Relaxed structures from a DFT study of a neutral Sb atom on P's site in clean InP(001)-2×4 with mixed dimers

They can include metastable forms and reference structures, such as a clean host or a free molecule. Learned potentials proposed many of the starting structures, and made any amorphous part.

A slab (H24In82P81Sb), relaxed in r2SCAN+rVV10 with the first 56 atoms held:
188
Lattice="16.6476 0 0 0 16.6476 0 0 0 27.5" pbc="T T F"
H 0.994 0 6
H 3.168 0 6
H 7.33 0 6
H 9.317 0 6
H 11.492 0 6
H 15.654 0 6
H 3.168 4.162 6
H 5.155 4.162 6
H 7.33 4.162 6
H 11.492 4.162 6
H 13.479 4.162 6
H 15.654 4.162 6
H 0.994 8.324 6
H 3.168 8.324 6
H 7.33 8.324 6
H 9.317 8.324 6
H 11.492 8.324 6
H 15.654 8.324 6
H 3.168 12.486 6
H 5.155 12.486 6
H 7.33 12.486 6
H 11.492 12.486 6
H 13.479 12.486 6
H 15.654 12.486 6
P 2.081 0 6.929
P 6.243 0 6.929
P 10.405 0 6.929
P 14.567 0 6.929
P 2.081 4.162 6.929
P 6.243 4.162 6.929
P 10.405 4.162 6.929
P 14.567 4.162 6.929
P 2.081 8.324 6.929
P 6.243 8.324 6.929
P 10.405 8.324 6.929
P 14.567 8.324 6.929
P 2.081 12.486 6.929
P 6.243 12.486 6.929
P 10.405 12.486 6.929
P 14.567 12.486 6.929
In 2.081 2.081 8.4
In 6.243 2.081 8.4
In 10.405 2.081 8.4
In 14.567 2.081 8.4
In 2.081 6.243 8.4
In 6.243 6.243 8.4
In 10.405 6.243 8.4
In 14.567 6.243 8.4
In 2.081 10.405 8.4
In 6.243 10.405 8.4
In 10.405 10.405 8.4
In 14.567 10.405 8.4
In 2.081 14.567 8.4
In 6.243 14.567 8.4
In 10.405 14.567 8.4
In 14.567 14.567 8.4
P 4.17 2.028 9.867
P 12.518 2.031 9.869
P 0.021 2.105 9.873
P 8.344 2.112 9.873
P 0.021 6.215 9.87
P 8.344 6.214 9.87
P 4.175 6.278 9.877
P 12.514 6.278 9.879
P 0.021 10.429 9.873
P 4.17 10.382 9.868
P 8.344 10.434 9.873
P 12.518 10.383 9.869
P 0.021 14.54 9.871
P 8.344 14.539 9.872
P 4.177 14.603 9.88
P 12.512 14.603 9.881
In 8.369 0 11.319
In 4.162 4.143 11.291
In 12.574 4.144 11.294
In 0.046 8.32 11.324
In 8.369 8.319 11.317
In 4.185 12.488 11.319
In 12.555 12.489 11.321
In 0.045 16.645 11.325
In 0.094 4.161 11.366
In 8.418 4.168 11.375
In 4.212 8.34 11.378
In 12.625 8.341 11.376
In 0.095 12.486 11.364
In 8.419 12.488 11.374
In 4.233 16.645 11.405
In 12.602 16.646 11.404
P 6.257 4.13 12.737
P 6.321 0.007 12.843
P 10.465 0.009 12.798
P 10.527 4.133 12.787
P 14.65 4.169 12.813
P 2.107 8.311 12.841
P 6.295 8.351 12.808
P 10.492 8.355 12.76
P 6.285 12.482 12.775
P 10.502 12.484 12.82
P 14.649 12.489 12.811
P 2.111 16.641 12.842
P 2.136 4.169 12.855
P 14.679 8.312 12.884
P 2.139 12.488 12.854
P 14.675 16.642 12.884
In 6.133 6.217 14.17
In 10.646 6.25 14.172
In 2.094 2.084 14.317
In 6.315 2.107 14.291
In 10.465 2.081 14.293
In 14.686 2.11 14.317
In 2.092 10.402 14.314
In 6.312 10.429 14.287
In 10.467 10.403 14.287
In 14.688 10.428 14.313
In 6.288 14.545 14.267
In 14.681 14.537 14.339
In 2.099 14.561 14.34
In 10.492 14.573 14.268
In 2.069 6.237 14.351
In 14.711 6.212 14.351
P 4.208 2.102 15.729
P 12.572 2.101 15.73
Sb 8.389 6.216 15.721
P 4.207 10.426 15.724
P 12.574 10.425 15.724
P 8.39 14.548 15.69
P 8.389 2.076 15.77
P 4.162 6.215 15.774
P 12.618 6.216 15.773
P 8.39 10.502 15.758
P 4.211 14.541 15.755
P 12.57 14.542 15.754
P 0.066 2.095 15.884
P 0.066 6.224 15.943
P 0.066 10.412 15.882
P 0.067 14.549 15.908
In 4.194 0.013 17.16
In 12.6 0.013 17.162
In 4.192 8.347 17.165
In 12.602 8.347 17.167
In 4.239 12.463 17.247
In 12.531 12.464 17.245
In 8.387 16.601 17.161
In 4.241 4.13 17.261
In 12.529 4.131 17.26
In 8.387 8.472 17.271
In 8.394 12.565 17.263
In 0.064 0.009 17.384
In 8.394 4.046 17.396
In 0.064 8.344 17.408
In 0.071 12.468 17.427
In 0.071 4.133 17.455
P 6.264 8.29 18.635
P 10.52 8.29 18.625
P 6.289 16.574 18.59
P 10.494 16.574 18.581
P 2.199 0.057 18.849
P 6.304 4.172 18.819
P 10.476 4.171 18.825
P 6.332 12.535 18.752
P 10.448 12.534 18.758
P 14.586 0.054 18.859
P 2.217 4.091 18.925
P 14.562 4.091 18.915
P 2.206 8.391 18.869
P 14.58 8.389 18.879
P 2.209 12.425 18.899
P 14.57 12.423 18.889
In 3.221 14.581 19.843
In 13.56 14.575 19.844
In 3.225 6.26 19.851
In 13.556 6.255 19.852
In 3.441 2.037 20.078
In 6.462 1.974 20.12
In 10.325 1.969 20.12
In 13.342 2.04 20.076
In 3.441 10.397 20.078
In 6.462 10.365 20.112
In 10.325 10.36 20.111
In 13.342 10.399 20.074
In 6.03 14.601 20.338
In 10.751 14.605 20.336
In 6.035 6.286 20.364
In 10.745 6.29 20.361
In 8.39 7.455 21.389
In 8.39 15.732 21.389
P 8.393 1.617 21.764
P 8.393 9.989 21.752

A slab (H24In82P81Sb), relaxed in r2SCAN+rVV10 with the first 56 atoms held:
188
Lattice="16.6476 0 0 0 16.6476 0 0 0 27.5" pbc="T T F"
H 0.994 0 6
H 3.168 0 6
H 7.33 0 6
H 9.317 0 6
H 11.492 0 6
H 15.654 0 6
H 3.168 4.162 6
H 5.155 4.162 6
H 7.33 4.162 6
H 11.492 4.162 6
H 13.479 4.162 6
H 15.654 4.162 6
H 0.994 8.324 6
H 3.168 8.324 6
H 7.33 8.324 6
H 9.317 8.324 6
H 11.492 8.324 6
H 15.654 8.324 6
H 3.168 12.486 6
H 5.155 12.486 6
H 7.33 12.486 6
H 11.492 12.486 6
H 13.479 12.486 6
H 15.654 12.486 6
P 2.081 0 6.929
P 6.243 0 6.929
P 10.405 0 6.929
P 14.567 0 6.929
P 2.081 4.162 6.929
P 6.243 4.162 6.929
P 10.405 4.162 6.929
P 14.567 4.162 6.929
P 2.081 8.324 6.929
P 6.243 8.324 6.929
P 10.405 8.324 6.929
P 14.567 8.324 6.929
P 2.081 12.486 6.929
P 6.243 12.486 6.929
P 10.405 12.486 6.929
P 14.567 12.486 6.929
In 2.081 2.081 8.4
In 6.243 2.081 8.4
In 10.405 2.081 8.4
In 14.567 2.081 8.4
In 2.081 6.243 8.4
In 6.243 6.243 8.4
In 10.405 6.243 8.4
In 14.567 6.243 8.4
In 2.081 10.405 8.4
In 6.243 10.405 8.4
In 10.405 10.405 8.4
In 14.567 10.405 8.4
In 2.081 14.567 8.4
In 6.243 14.567 8.4
In 10.405 14.567 8.4
In 14.567 14.567 8.4
P 4.175 2.046 9.879
P 12.514 2.045 9.879
P 0.016 2.091 9.863
P 8.348 2.097 9.862
P 0.019 6.215 9.867
P 8.346 6.214 9.868
P 4.177 6.279 9.879
P 12.512 6.278 9.881
P 0.016 10.444 9.863
P 4.174 10.368 9.879
P 8.348 10.449 9.862
P 12.514 10.37 9.879
P 0.021 14.541 9.87
P 8.344 14.539 9.871
P 4.177 14.604 9.88
P 12.513 14.603 9.881
In 0.076 4.146 11.343
In 4.181 4.165 11.318
In 12.556 4.16 11.318
In 0.027 8.335 11.3
In 8.385 8.338 11.294
In 4.184 12.485 11.316
In 12.557 12.486 11.319
In 0.048 16.641 11.329
In 8.37 16.644 11.322
In 4.232 0.002 11.402
In 12.606 0.002 11.401
In 8.436 4.148 11.351
In 4.229 8.321 11.401
In 12.603 8.326 11.4
In 0.095 12.491 11.367
In 8.419 12.492 11.376
P 6.306 4.134 12.741
P 6.32 0.01 12.841
P 10.468 0.006 12.796
P 2.113 4.146 12.826
P 10.504 4.159 12.817
P 14.647 4.167 12.812
P 2.084 8.338 12.809
P 10.467 8.328 12.792
P 6.341 8.354 12.807
P 6.284 12.483 12.772
P 10.504 12.485 12.818
P 14.651 12.489 12.813
P 2.112 16.643 12.844
P 14.675 8.312 12.882
P 2.139 12.493 12.854
P 14.678 16.641 12.886
In 6.435 6.222 14.173
In 2.09 2.084 14.324
In 6.32 2.109 14.292
In 10.462 2.08 14.283
In 14.687 2.108 14.318
In 1.944 6.241 14.258
In 10.513 6.248 14.267
In 14.661 6.212 14.347
In 2.087 10.408 14.316
In 6.321 10.431 14.287
In 10.463 10.403 14.279
In 14.687 10.426 14.314
In 6.294 14.547 14.262
In 14.692 14.537 14.343
In 2.101 14.564 14.344
In 10.494 14.572 14.268
P 4.208 2.063 15.732
P 12.57 2.099 15.723
P 8.437 6.221 15.708
P 12.572 10.418 15.719
P 4.205 10.482 15.719
P 4.219 14.545 15.748
P 8.391 14.548 15.69
P 8.391 2.118 15.763
Sb 4.209 6.216 15.803
P 12.567 6.213 15.764
P 8.393 10.451 15.757
P 12.576 14.538 15.75
P 0.066 2.093 15.891
P 0.018 6.226 15.94
P 0.066 10.415 15.887
P 0.073 14.551 15.92
In 8.379 8.315 17.145
In 12.603 0.01 17.154
In 12.525 4.134 17.249
In 12.593 8.335 17.16
In 8.397 12.54 17.249
In 12.537 12.459 17.236
In 4.198 16.639 17.167
In 8.389 16.623 17.151
In 8.386 4.2 17.258
In 4.16 8.52 17.295
In 4.244 12.494 17.255
In 0.074 0.013 17.399
In 4.23 3.969 17.403
In 0.069 8.347 17.411
In 0.084 12.466 17.44
In 0.079 4.132 17.458
P 6.312 8.312 18.62
P 10.482 8.255 18.567
P 6.3 16.585 18.592
P 10.494 16.573 18.565
P 10.449 12.519 18.74
P 6.368 4.18 18.813
P 10.437 4.195 18.757
P 6.346 12.546 18.753
P 2.213 0.058 18.865
P 14.585 0.054 18.862
P 14.558 4.099 18.901
P 14.572 8.376 18.867
P 2.226 12.429 18.915
P 14.572 12.418 18.89
P 2.17 4.05 19.018
P 2.152 8.443 18.967
In 3.218 6.263 19.801
In 13.53 6.251 19.85
In 13.556 14.572 19.836
In 3.238 14.584 19.856
In 13.333 2.053 20.04
In 13.333 10.38 20.037
In 3.468 2.013 20.138
In 6.542 1.989 20.108
In 10.329 1.992 20.075
In 10.332 10.325 20.071
In 3.474 10.425 20.137
In 6.55 10.376 20.098
In 6.02 6.306 20.333
In 10.716 6.282 20.325
In 6.053 14.614 20.344
In 10.749 14.593 20.313
In 8.379 7.459 21.389
In 8.417 15.738 21.397
P 8.442 1.622 21.765
P 8.444 9.999 21.766

A slab (H24In82P81Sb), relaxed in r2SCAN+rVV10 with the first 56 atoms held:
188
Lattice="16.6476 0 0 0 16.6476 0 0 0 27.5" pbc="T T F"
H 0.994 0 6
H 3.168 0 6
H 7.33 0 6
H 9.317 0 6
H 11.492 0 6
H 15.654 0 6
H 3.168 4.162 6
H 5.155 4.162 6
H 7.33 4.162 6
H 11.492 4.162 6
H 13.479 4.162 6
H 15.654 4.162 6
H 0.994 8.324 6
H 3.168 8.324 6
H 7.33 8.324 6
H 9.317 8.324 6
H 11.492 8.324 6
H 15.654 8.324 6
H 3.168 12.486 6
H 5.155 12.486 6
H 7.33 12.486 6
H 11.492 12.486 6
H 13.479 12.486 6
H 15.654 12.486 6
P 2.081 0 6.929
P 6.243 0 6.929
P 10.405 0 6.929
P 14.567 0 6.929
P 2.081 4.162 6.929
P 6.243 4.162 6.929
P 10.405 4.162 6.929
P 14.567 4.162 6.929
P 2.081 8.324 6.929
P 6.243 8.324 6.929
P 10.405 8.324 6.929
P 14.567 8.324 6.929
P 2.081 12.486 6.929
P 6.243 12.486 6.929
P 10.405 12.486 6.929
P 14.567 12.486 6.929
In 2.081 2.081 8.4
In 6.243 2.081 8.4
In 10.405 2.081 8.4
In 14.567 2.081 8.4
In 2.081 6.243 8.4
In 6.243 6.243 8.4
In 10.405 6.243 8.4
In 14.567 6.243 8.4
In 2.081 10.405 8.4
In 6.243 10.405 8.4
In 10.405 10.405 8.4
In 14.567 10.405 8.4
In 2.081 14.567 8.4
In 6.243 14.567 8.4
In 10.405 14.567 8.4
In 14.567 14.567 8.4
P 4.178 2.032 9.869
P 12.509 2.032 9.869
P 0.021 2.105 9.873
P 8.344 2.111 9.872
P 0.02 6.215 9.869
P 8.344 6.214 9.871
P 4.178 6.278 9.877
P 12.511 6.279 9.878
P 0.021 10.43 9.873
P 4.178 10.38 9.869
P 8.344 10.435 9.871
P 12.51 10.381 9.87
P 0.021 14.54 9.871
P 8.344 14.538 9.872
P 4.176 14.603 9.88
P 12.513 14.603 9.881
In 8.369 0 11.318
In 4.2 4.147 11.295
In 12.537 4.147 11.295
In 0.045 8.318 11.321
In 8.369 8.323 11.317
In 4.183 12.487 11.318
In 12.557 12.488 11.32
In 0.045 16.645 11.326
In 4.23 -0.001 11.403
In 12.605 -0.001 11.402
In 0.094 4.164 11.363
In 8.418 4.163 11.374
In 4.25 8.338 11.38
In 12.587 8.339 11.38
In 0.095 12.486 11.365
In 8.419 12.487 11.374
P 6.319 0.008 12.839
P 10.467 0.009 12.794
P 2.16 4.139 12.823
P 14.626 4.138 12.778
P 6.285 4.162 12.772
P 10.501 4.163 12.818
P 2.132 8.339 12.809
P 6.323 8.326 12.838
P 10.464 8.327 12.794
P 6.283 12.481 12.772
P 10.504 12.481 12.818
P 14.65 12.488 12.813
P 2.109 16.641 12.843
P 14.655 8.338 12.854
P 2.137 12.488 12.855
P 14.677 16.642 12.886
In 14.552 6.209 14.249
In 2.098 2.08 14.326
In 6.318 2.11 14.281
In 10.462 2.084 14.282
In 14.682 2.107 14.325
In 2.227 6.238 14.25
In 6.312 6.221 14.273
In 10.467 6.249 14.274
In 2.098 10.404 14.323
In 6.318 10.426 14.28
In 10.461 10.4 14.281
In 14.681 10.43 14.323
In 6.286 14.545 14.261
In 14.683 14.537 14.34
In 2.097 14.561 14.341
In 10.494 14.573 14.262
P 4.213 2.103 15.729
P 12.568 2.102 15.729
P 8.39 6.223 15.711
P 4.212 10.423 15.727
P 12.568 10.423 15.727
P 8.39 14.548 15.676
P 8.39 2.125 15.756
P 4.253 6.216 15.769
P 12.528 6.218 15.768
P 8.39 10.444 15.755
P 4.209 14.541 15.752
P 12.572 14.542 15.752
P 0.066 2.046 15.893
P 0.066 10.465 15.888
P 0.066 14.55 15.915
Sb 0.066 6.223 15.985
In 8.387 16.625 17.131
In 4.195 0.012 17.157
In 12.599 0.012 17.158
In 4.192 8.343 17.168
In 8.387 8.312 17.153
In 12.602 8.344 17.17
In 4.241 12.465 17.245
In 8.394 12.541 17.232
In 12.528 12.466 17.243
In 4.241 4.133 17.259
In 12.529 4.134 17.257
In 8.394 4.205 17.258
In 0.071 12.493 17.448
In 0.064 16.632 17.404
In 0.064 8.517 17.547
In 0.071 3.962 17.599
P 6.295 8.268 18.586
P 10.489 8.268 18.577
P 6.302 16.577 18.567
P 10.482 16.578 18.558
P 6.345 12.534 18.731
P 10.434 12.535 18.738
P 6.339 4.198 18.756
P 10.44 4.198 18.763
P 2.21 0.057 18.864
P 14.574 0.056 18.875
P 2.242 8.422 18.923
P 14.542 8.422 18.934
P 2.221 12.424 18.915
P 14.558 12.423 18.905
P 2.255 4.056 18.979
P 14.525 4.056 18.969
In 3.241 14.581 19.845
In 13.54 14.576 19.846
In 3.239 6.257 19.871
In 13.542 6.253 19.872
In 3.503 2.016 20.08
In 6.488 1.995 20.075
In 10.297 1.991 20.074
In 13.28 2.019 20.078
In 10.297 10.347 20.072
In 3.501 10.418 20.08
In 6.489 10.351 20.073
In 13.282 10.421 20.078
In 6.056 6.283 20.327
In 10.724 6.288 20.325
In 6.05 14.602 20.318
In 10.731 14.608 20.316
In 8.39 7.46 21.382
In 8.39 15.758 21.375
P 8.392 1.644 21.741
P 8.392 9.995 21.739

A slab (H24In82P81Sb), relaxed in r2SCAN+rVV10 with the first 56 atoms held:
188
Lattice="16.6476 0 0 0 16.6476 0 0 0 27.5" pbc="T T F"
H 0.994 0 6
H 3.168 0 6
H 7.33 0 6
H 9.317 0 6
H 11.492 0 6
H 15.654 0 6
H 3.168 4.162 6
H 5.155 4.162 6
H 7.33 4.162 6
H 11.492 4.162 6
H 13.479 4.162 6
H 15.654 4.162 6
H 0.994 8.324 6
H 3.168 8.324 6
H 7.33 8.324 6
H 9.317 8.324 6
H 11.492 8.324 6
H 15.654 8.324 6
H 3.168 12.486 6
H 5.155 12.486 6
H 7.33 12.486 6
H 11.492 12.486 6
H 13.479 12.486 6
H 15.654 12.486 6
P 2.081 0 6.929
P 6.243 0 6.929
P 10.405 0 6.929
P 14.567 0 6.929
P 2.081 4.162 6.929
P 6.243 4.162 6.929
P 10.405 4.162 6.929
P 14.567 4.162 6.929
P 2.081 8.324 6.929
P 6.243 8.324 6.929
P 10.405 8.324 6.929
P 14.567 8.324 6.929
P 2.081 12.486 6.929
P 6.243 12.486 6.929
P 10.405 12.486 6.929
P 14.567 12.486 6.929
In 2.081 2.081 8.4
In 6.243 2.081 8.4
In 10.405 2.081 8.4
In 14.567 2.081 8.4
In 2.081 6.243 8.4
In 6.243 6.243 8.4
In 10.405 6.243 8.4
In 14.567 6.243 8.4
In 2.081 10.405 8.4
In 6.243 10.405 8.4
In 10.405 10.405 8.4
In 14.567 10.405 8.4
In 2.081 14.567 8.4
In 6.243 14.567 8.4
In 10.405 14.567 8.4
In 14.567 14.567 8.4
P 4.175 2.044 9.88
P 12.514 2.045 9.882
P 0.021 2.105 9.875
P 8.344 2.11 9.874
P 0.019 6.218 9.873
P 8.355 6.189 9.856
P 4.165 6.255 9.865
P 12.514 6.282 9.884
P 0.019 10.427 9.876
P 4.163 10.392 9.863
P 12.515 10.366 9.883
P 8.354 10.46 9.858
P 0.02 14.54 9.872
P 8.344 14.539 9.873
P 4.177 14.603 9.882
P 12.512 14.603 9.883
In 8.505 8.323 11.235
In 8.371 -0.001 11.321
In 4.181 4.153 11.331
In 12.557 4.162 11.32
In 0.015 8.32 11.332
In 4.095 8.324 11.333
In 4.181 12.491 11.331
In 12.557 12.484 11.32
In 0.045 16.644 11.328
In 4.231 0.001 11.404
In 12.604 0.002 11.405
In 0.092 4.163 11.366
In 8.421 4.156 11.388
In 12.631 8.326 11.41
In 0.092 12.485 11.366
In 8.421 12.496 11.388
P 6.32 0.006 12.841
P 10.466 0.006 12.801
P 6.285 4.104 12.786
P 10.506 4.154 12.826
P 14.649 4.166 12.817
P 10.512 8.331 12.81
P 6.284 12.538 12.786
P 10.505 12.489 12.826
P 14.649 12.491 12.817
P 2.11 16.638 12.846
P 2.134 4.162 12.861
P 2.056 8.314 12.86
Sb 6.326 8.332 12.901
P 14.675 8.316 12.91
P 2.134 12.494 12.861
P 14.676 16.64 12.889
In 2.095 2.077 14.326
In 6.319 2.074 14.307
In 10.461 2.076 14.295
In 14.685 2.107 14.323
In 10.49 6.24 14.275
In 2.091 10.413 14.326
In 10.46 10.413 14.293
In 14.685 10.438 14.331
In 14.685 14.537 14.349
In 6.288 14.578 14.29
In 10.49 14.576 14.278
In 6.283 6.046 14.41
In 2.091 6.227 14.353
In 14.684 6.206 14.357
In 6.319 10.607 14.429
In 2.095 14.564 14.352
P 4.205 2.097 15.742
P 12.571 2.1 15.733
P 12.568 10.431 15.736
P 8.393 14.553 15.711
P 8.394 2.118 15.781
P 4.17 6.178 15.819
P 8.422 6.187 15.752
P 12.569 6.213 15.764
P 4.174 10.463 15.786
P 8.427 10.486 15.827
P 4.204 14.546 15.771
P 12.572 14.543 15.761
P 0.067 2.093 15.892
P 0.065 6.219 15.935
P 0.066 10.422 15.898
P 0.067 14.549 15.928
In 4.188 0.013 17.177
In 12.603 0.013 17.168
In 4.195 8.338 17.167
In 8.385 8.305 17.155
In 12.6 8.338 17.162
In 8.396 16.628 17.169
In 4.208 4.107 17.302
In 12.531 4.138 17.257
In 8.417 4.185 17.303
In 4.208 12.497 17.3
In 12.53 12.471 17.257
In 8.417 12.572 17.306
In 0.067 0.014 17.402
In 0.064 8.338 17.401
In 0.071 4.135 17.458
In 0.071 12.469 17.457
P 6.294 8.255 18.583
P 10.492 8.255 18.575
P 6.294 16.577 18.592
P 10.499 16.574 18.59
P 6.334 4.198 18.764
P 10.464 4.195 18.793
P 6.333 12.544 18.764
P 10.464 12.551 18.794
P 2.201 0.062 18.874
P 14.585 0.059 18.871
P 14.562 4.096 18.911
P 2.202 8.383 18.867
P 14.58 8.382 18.869
P 14.562 12.424 18.91
P 2.19 4.082 18.967
P 2.191 12.442 18.965
In 3.225 6.256 19.855
In 13.553 6.256 19.854
In 3.226 14.597 19.888
In 13.564 14.582 19.865
In 13.322 10.38 20.05
In 3.459 2.045 20.082
In 6.49 2.005 20.081
In 10.318 1.994 20.093
In 13.332 2.053 20.062
In 6.479 10.338 20.064
In 10.304 10.329 20.066
In 3.456 10.382 20.052
In 6.039 6.28 20.338
In 10.744 6.293 20.346
In 6.046 14.611 20.354
In 10.76 14.623 20.372
In 8.387 7.446 21.378
In 8.397 15.766 21.399
P 8.398 1.653 21.749
P 8.389 9.981 21.729

A slab (H24In82P81Sb), relaxed in r2SCAN+rVV10 with the first 56 atoms held:
188
Lattice="16.6476 0 0 0 16.6476 0 0 0 27.5" pbc="T T F"
H 0.994 0 6
H 3.168 0 6
H 7.33 0 6
H 9.317 0 6
H 11.492 0 6
H 15.654 0 6
H 3.168 4.162 6
H 5.155 4.162 6
H 7.33 4.162 6
H 11.492 4.162 6
H 13.479 4.162 6
H 15.654 4.162 6
H 0.994 8.324 6
H 3.168 8.324 6
H 7.33 8.324 6
H 9.317 8.324 6
H 11.492 8.324 6
H 15.654 8.324 6
H 3.168 12.486 6
H 5.155 12.486 6
H 7.33 12.486 6
H 11.492 12.486 6
H 13.479 12.486 6
H 15.654 12.486 6
P 2.081 0 6.929
P 6.243 0 6.929
P 10.405 0 6.929
P 14.567 0 6.929
P 2.081 4.162 6.929
P 6.243 4.162 6.929
P 10.405 4.162 6.929
P 14.567 4.162 6.929
P 2.081 8.324 6.929
P 6.243 8.324 6.929
P 10.405 8.324 6.929
P 14.567 8.324 6.929
P 2.081 12.486 6.929
P 6.243 12.486 6.929
P 10.405 12.486 6.929
P 14.567 12.486 6.929
In 2.081 2.081 8.4
In 6.243 2.081 8.4
In 10.405 2.081 8.4
In 14.567 2.081 8.4
In 2.081 6.243 8.4
In 6.243 6.243 8.4
In 10.405 6.243 8.4
In 14.567 6.243 8.4
In 2.081 10.405 8.4
In 6.243 10.405 8.4
In 10.405 10.405 8.4
In 14.567 10.405 8.4
In 2.081 14.567 8.4
In 6.243 14.567 8.4
In 10.405 14.567 8.4
In 14.567 14.567 8.4
P 4.175 2.045 9.88
P 12.515 2.046 9.882
P 0.021 2.105 9.876
P 8.344 2.111 9.874
P 0.007 6.185 9.851
P 8.346 6.217 9.874
P 4.189 6.256 9.865
P 12.511 6.282 9.884
P 4.187 10.391 9.864
P 8.346 10.431 9.875
P 12.513 10.367 9.882
P 0.007 10.46 9.854
P 0.021 14.54 9.872
P 8.344 14.538 9.873
P 4.177 14.603 9.881
P 12.513 14.603 9.883
In 16.55 8.32 11.231
In 8.371 -0.001 11.322
In 4.188 4.154 11.331
In 12.555 4.163 11.32
In 4.381 8.325 11.323
In 8.402 8.323 11.326
In 4.188 12.492 11.331
In 12.555 12.484 11.32
In 0.045 16.644 11.327
In 4.234 0.001 11.403
In 12.605 0.002 11.405
In 0.092 4.154 11.381
In 8.421 4.165 11.375
In 12.574 8.325 11.411
In 0.092 12.495 11.381
In 8.422 12.487 11.375
P 6.321 0.006 12.843
P 10.467 0.006 12.8
P 6.289 4.155 12.78
P 10.503 4.159 12.824
P 14.646 4.163 12.821
P 10.467 8.33 12.823
P 6.289 12.488 12.78
P 10.503 12.484 12.823
P 14.646 12.495 12.821
P 2.111 16.638 12.841
P 2.139 4.113 12.868
Sb 2.106 8.311 12.879
P 6.377 8.329 12.86
P 14.632 8.316 12.896
P 2.139 12.544 12.866
P 14.678 16.64 12.89
In 2.095 2.048 14.337
In 6.318 2.102 14.292
In 10.462 2.079 14.29
In 14.687 2.103 14.328
In 6.288 6.212 14.276
In 10.491 6.241 14.283
In 6.318 10.44 14.291
In 10.462 10.412 14.3
In 14.686 10.436 14.324
In 6.288 14.549 14.276
In 10.492 14.573 14.273
In 14.686 6.207 14.351
In 14.688 14.541 14.355
In 2.096 14.593 14.364
In 2.087 6.07 14.486
In 2.089 10.57 14.454
P 4.215 2.097 15.741
P 12.57 2.1 15.732
P 8.388 6.218 15.704
P 12.573 10.43 15.737
P 8.39 14.549 15.698
P 8.39 2.121 15.767
P 4.24 6.184 15.811
P 12.573 6.213 15.766
P 4.241 10.46 15.781
P 8.388 10.453 15.773
P 4.214 14.546 15.77
P 12.572 14.543 15.761
P 0.064 2.087 15.902
P 0.03 10.451 15.947
P 0.065 14.553 15.94
P 0.028 6.188 15.988
In 8.387 8.305 17.148
In 4.202 0.014 17.177
In 12.598 0.014 17.167
In 4.191 8.338 17.167
In 12.601 8.337 17.162
In 8.386 16.628 17.153
In 4.269 4.113 17.294
In 12.531 4.137 17.258
In 8.397 4.208 17.261
In 4.271 12.493 17.294
In 8.397 12.544 17.262
In 12.534 12.47 17.258
In 0.06 0.014 17.415
In 0.067 8.338 17.414
In 0.051 4.108 17.496
In 0.051 12.491 17.495
P 6.297 8.256 18.583
P 10.489 8.255 18.569
P 6.302 16.577 18.598
P 10.486 16.58 18.574
P 6.36 4.198 18.783
P 10.443 4.202 18.761
P 10.445 12.534 18.76
P 6.361 12.554 18.786
P 2.208 0.062 18.871
P 14.572 0.058 18.883
P 2.22 4.085 18.934
P 14.544 4.084 18.94
P 2.207 8.383 18.869
P 14.576 8.38 18.877
P 2.22 12.434 18.932
P 14.547 12.438 18.939
In 3.233 6.253 19.85
In 13.539 6.256 19.86
In 3.233 14.591 19.874
In 13.529 14.591 19.876
In 3.471 2.047 20.071
In 6.498 2.002 20.09
In 10.305 2.002 20.078
In 13.303 2.045 20.063
In 6.489 10.337 20.066
In 10.302 10.329 20.063
In 3.467 10.385 20.051
In 13.312 10.377 20.051
In 6.042 6.286 20.343
In 10.727 6.286 20.33
In 10.721 14.613 20.337
In 6.042 14.62 20.371
In 8.387 7.449 21.383
In 8.391 15.774 21.406
P 8.396 9.983 21.735
P 8.405 1.659 21.757
